Relaxed crystal structures

HoGaO3 (Pnma), relaxed in r2SCAN:
{"group": "Pnma", "cell": {"a": 5.524, "b": 7.515, "c": 5.221}, "sites": [["Ho", "4c", 0.0694, 0.25, 0.4807], ["Ga", "4a", 0, 0, 0], ["O", "4c", 0.4635, 0.25, 0.6096], ["O", "8d", 0.1958, 0.556, 0.6939]]}

LaTmO3 (Pnma), relaxed in r2SCAN:
{"group": "Pnma", "cell": {"a": 6.017, "b": 8.394, "c": 5.828}, "sites": [["La", "4c", 0.0487, 0.25, 0.4854], ["Tm", "4a", 0, 0, 0], ["O", "4c", 0.4485, 0.25, 0.6212], ["O", "8d", 0.196, 0.5645, 0.6944]]}

LaRhO3 (Pnma), relaxed in r2SCAN:
{"group": "Pnma", "cell": {"a": 5.751, "b": 7.904, "c": 5.516}, "sites": [["La", "4c", 0.0616, 0.25, 0.4843], ["Rh", "4a", 0, 0, 0], ["O", "4c", 0.4759, 0.25, 0.5966], ["O", "8d", 0.2004, 0.5493, 0.6951]]}

InRhO3 (Pnma), relaxed in r2SCAN:
{"group": "Pnma", "cell": {"a": 5.435, "b": 7.729, "c": 5.255}, "sites": [["In", "4c", 0.0646, 0.25, 0.4744], ["Rh", "4a", 0, 0, 0], ["O", "4c", 0.431, 0.25, 0.6374], ["O", "8d", 0.1983, 0.5775, 0.695]]}

ScRhO3 (Pnma), relaxed in r2SCAN:
{"group": "Pnma", "cell": {"a": 5.48, "b": 7.481, "c": 5.061}, "sites": [["Sc", "4c", 0.082, 0.25, 0.4652], ["Rh", "4a", 0, 0, 0], ["O", "4c", 0.4304, 0.25, 0.6535], ["O", "8d", 0.1858, 0.5768, 0.6752]]}

LuAlO3 (Pnma), relaxed in r2SCAN:
{"group": "Pnma", "cell": {"a": 5.33, "b": 7.307, "c": 5.094}, "sites": [["Lu", "4c", 0.0632, 0.25, 0.484], ["Al", "4a", 0, 0, 0], ["O", "4c", 0.471, 0.25, 0.5971], ["O", "8d", 0.2007, 0.5504, 0.6992]]}
